Relaxed surfaces of Sn2CdAgCu4Te4Se4 (P-42m)

Miller indices refer to the conventional cell with roughly a = 6.0 Å, c = 11.9 Å. A slab's termination, or an adsorbate's site, needn't be the most stable one. Unless it was free, the lattice is the bulk crystal's, which may come from another functional.

A (001) slab (1 Ag, 1 Cd, 4 Cu, 4 Se, 2 Sn and 4 Te atoms), relaxed in PBEsol with the first 6 atoms held:
16
Lattice="5.9475 0 0 0 5.9475 0 0 0 26.2448" pbc="T T F"
Se 1.493 1.493 11.401
Se 4.454 4.454 11.401
Cu 2.974 0 12.54
Cu 0 2.974 12.54
Te 4.456 1.492 13.969
Te 1.492 4.456 13.969
Se 4.515 1.624 8.326
Se 1.433 4.324 8.326
Cu 2.974 0 8.493
Ag 0 0 9.766
Sn 2.974 2.974 9.835
Sn 0 0 15.799
Cd 2.974 2.974 15.831
Te 1.671 1.259 17.636
Cu 0 2.974 17.557
Te 4.277 4.689 17.636

A (001) slab (2 Ag, 2 Cd, 8 Cu, 8 Se, 4 Sn and 8 Te atoms), relaxed in PBEsol with the first 12 atoms held:
32
Lattice="5.9475 0 0 0 11.895 0 0 0 24.8155" pbc="T T F"
Se 4.454 1.493 11.401
Se 1.493 4.454 11.401
Se 4.454 7.441 11.401
Se 1.493 10.402 11.401
Cu 2.974 0 12.54
Cu 0 2.974 12.54
Cu 2.974 5.948 12.54
Cu 0 8.921 12.54
Te 1.492 1.492 13.969
Te 4.456 4.456 13.969
Te 1.492 7.439 13.969
Te 4.456 10.403 13.969
Se 1.729 1.728 8.145
Se 1.726 7.68 8.148
Se 4.588 4.588 8.274
Se 4.588 10.538 8.271
Cu 3.541 0.548 9.233
Cu 0.548 3.539 9.234
Cu 3.534 6.491 9.223
Cu 0.541 9.486 9.224
Ag 0.353 0.358 9.829
Sn 3.167 3.167 9.843
Ag 0.353 6.295 9.827
Sn 3.17 9.118 9.84
Cd 2.968 2.971 15.78
Sn 5.837 5.99 15.795
Sn 0.12 11.856 15.797
Cd 2.97 8.916 15.893
Te 4.93 1.941 17.531
Te 1.005 3.999 17.535
Te 4.049 6.993 17.574
Te 1.933 10.871 17.567

A (101) slab (4 Ag, 4 Cd, 16 Cu, 16 Se, 8 Sn and 16 Te atoms), relaxed in PBEsol with the first 20 atoms held:
64
Lattice="11.895 0 0 0 13.2542 0 0 0 25.0302" pbc="T T F"
Cu 0 6.344 11.056
Cu 5.948 6.344 11.056
Cu 2.974 0.238 11.317
Cu 8.921 0.238 11.317
Se 4.454 4.662 11.868
Se 10.402 4.662 11.868
Te 1.492 11.545 12.009
Te 7.439 11.545 12.009
Ag 0 2.624 12.515
Ag 5.948 2.624 12.515
Cd 2.974 9.251 12.515
Cd 8.921 9.251 12.515
Te 1.492 6.957 13.021
Te 7.439 6.957 13.021
Se 4.454 0.586 13.162
Se 10.402 0.586 13.162
Cu 2.974 5.01 13.713
Cu 8.921 5.01 13.713
Cu 0 12.157 13.975
Cu 5.948 12.157 13.975
Te 0.917 9.715 7.517
Te 7.848 10.063 7.732
Se 4.431 3.436 7.772
Se 10.07 3.107 7.856
Cd 2.927 11.192 8.416
Ag 11.784 4.71 8.499
Cu 2.519 8.4 8.914
Cu 8.327 7.991 8.97
Cu 5.738 2.209 9.131
Se 7.248 5.958 9.123
Cu 11.507 1.884 9.236
Te 10.166 12.948 9.154
Se 1.669 6.163 9.318
Te 4.621 13.065 9.262
Sn 6.123 10.715 9.723
Sn 3.072 3.991 9.789
Sn 8.819 4.07 9.896
Sn 11.629 10.746 9.921
Te 4.549 8.429 10.334
Te 10.378 8.253 10.396
Se 1.543 1.952 10.502
Se 7.47 1.965 10.592
Se 1.522 3.283 14.438
Se 7.49 3.296 14.528
Te 4.43 10.249 14.634
Te 10.496 10.073 14.696
Sn 2.871 1.178 15.134
Sn 5.681 7.756 15.109
Sn 9.02 1.256 15.241
Sn 0.176 7.787 15.307
Se 7.616 12.339 15.712
Cu 5.56 3.364 15.794
Te 10.568 5.437 15.768
Cu 11.686 3.039 15.899
Te 4.219 5.554 15.876
Se 1.3 12.544 15.907
Cu 8.467 10.102 16.116
Cu 2.38 10.511 16.061
Ag 5.836 0.538 16.531
Cd 8.874 7.31 16.614
Se 4.122 2.141 17.174
Se 10.378 1.812 17.258
Te 1.9 8.438 17.298
Te 6.865 8.787 17.513

A (112) slab (3 Ag, 3 Cd, 12 Cu, 12 Se, 6 Sn and 12 Te atoms), relaxed in PBEsol with the first 16 atoms held:
48
Lattice="8.4111 0 0 0 14.5274 0 0 0 22.4819" pbc="T T F"
Te 2.11 3.301 10.629
Te 6.301 3.301 10.629
Se 2.094 10.803 10.798
Se 6.317 10.803 10.798
Se 4.206 14.522 10.849
Se 0 14.512 10.863
Te 0 7.496 11.02
Te 4.206 7.487 11.031
Cu 2.103 0.919 11.516
Cu 6.308 0.919 11.516
Sn 0 4.788 11.684
Cd 4.206 4.788 11.684
Sn 0 12.052 11.684
Ag 4.206 12.052 11.684
Cu 2.103 8.657 11.853
Cu 6.308 8.657 11.853
Te 2.116 5.843 7.155
Te 6.295 5.843 7.155
Te 4.206 10.018 7.416
Se 2.113 13.275 7.432
Se 6.298 13.275 7.432
Se 4.206 2.475 7.519
Se 0 2.518 7.567
Te 0 10.065 7.559
Cu 2.08 3.431 8.07
Cu 6.331 3.431 8.07
Cd 0 7.369 8.131
Ag 0 0.068 8.234
Sn 4.206 7.329 8.216
Sn 4.206 14.501 8.256
Cu 2.131 11.125 8.437
Cu 6.28 11.125 8.437
Ag 0 9.209 13.692
Te 2.276 0.664 14.061
Te 6.135 0.664 14.061
Se 2.293 8.218 14.197
Se 6.118 8.218 14.197
Se 4.206 11.692 14.303
Se 0 11.773 14.268
Cu 2.135 12.708 14.309
Cu 6.276 12.708 14.309
Cd 0 2.053 14.463
Te 4.206 4.515 14.502
Te 0 4.808 14.549
Cu 2.208 5.962 14.525
Cu 6.203 5.962 14.525
Sn 4.206 9.402 15.649
Sn 4.206 1.907 15.778

A (100) slab (2 Ag, 2 Cd, 8 Cu, 8 Se, 4 Sn and 8 Te atoms), relaxed in PBEsol with the first 20 atoms held:
32
Lattice="5.9475 0 0 0 11.8448 0 0 0 29.2688" pbc="T T F"
Te 1.492 1.823 11.666
Se 4.454 4.391 11.667
Se 1.493 7.453 11.667
Te 4.456 10.022 11.666
Cd 2.974 0 13.148
Cu 0 3.252 13.148
Sn 2.974 5.922 13.148
Cu 0 8.593 13.148
Te 4.456 1.823 14.629
Se 1.493 4.391 14.628
Se 4.454 7.453 14.628
Te 1.492 10.022 14.629
Sn 0 0 16.121
Cu 2.974 3.252 16.121
Ag 0 5.922 16.121
Cu 2.974 8.593 16.121
Te 1.492 1.823 17.613
Se 4.454 4.391 17.614
Se 1.493 7.453 17.614
Te 4.456 10.022 17.613
Cd 2.974 0 8.318
Te 4.737 1.942 8.433
Te 1.21 9.903 8.433
Sn 0 0 10.176
Cu 3.465 2.678 10.467
Cu 2.482 9.166 10.467
Cu 0.34 3.719 18.819
Cu 5.607 8.126 18.819
Sn 2.974 5.922 19.115
Se 1.746 4.213 20.604
Ag 0 5.922 20.583
Se 4.201 7.632 20.604
